Relaxed surfaces of LaBa2Ca2Fe5O13 (Ima2)

Miller indices refer to the conventional cell with roughly a = 38.8 Å, b = 5.6 Å, c = 5.5 Å. A slab's termination, or an adsorbate's site, needn't be the most stable one. Unless it was free, the lattice is the bulk crystal's, which may come from another functional.

A (100) slab (4 Ba, 4 Ca, 10 Fe, 2 La and 26 O atoms, net moment 0.9 μB), relaxed in r2SCAN+U with the first 20 atoms held:
46
Lattice="5.5672 0 0 0 5.6182 0 0 0 33.3506" pbc="T T F"
O 0.01 0.069 13.794
O 2.793 2.74 13.794
Ba 0.007 2.825 14.013
Ba 2.791 5.602 14.013
O 1.39 4.199 15.877
O 4.174 4.228 15.877
Fe 0 0.014 16.042
Fe 2.783 2.795 16.042
O 1.389 1.413 16.126
O 4.173 1.396 16.126
Ca 5.5 2.972 17.48
Ca 2.716 5.456 17.48
O 2.921 3.171 18.03
O 0.137 5.256 18.03
Fe 5.231 0.433 19.622
O 3.318 0.67 19.622
O 0.534 2.14 19.622
Fe 2.448 2.376 19.622
O 2.921 3.171 21.214
O 0.137 5.256 21.214
Fe 2.792 2.807 8.029
Fe 0.008 0.003 8.18
O 1.343 1.346 8.404
O 4.24 1.346 8.404
O 1.343 4.275 8.408
O 4.24 4.275 8.408
La 0.008 2.814 9.928
La 2.792 5.616 9.929
O 1.401 1.407 11.459
O 4.183 1.407 11.459
O 1.401 4.213 11.5
O 4.182 4.213 11.5
Fe 0.008 0.014 11.959
Fe 2.792 2.796 11.961
Ca 5.442 2.99 21.712
Ca 2.659 5.437 21.712
O 1.319 1.369 23.043
O 4.103 1.438 23.045
Fe 5.526 0.034 23.276
Fe 2.742 2.774 23.276
O 1.396 4.135 23.307
O 4.18 4.291 23.308
O 5.561 0.114 25.214
O 2.775 2.698 25.215
Ba 5.542 2.819 25.165
Ba 2.759 5.609 25.165
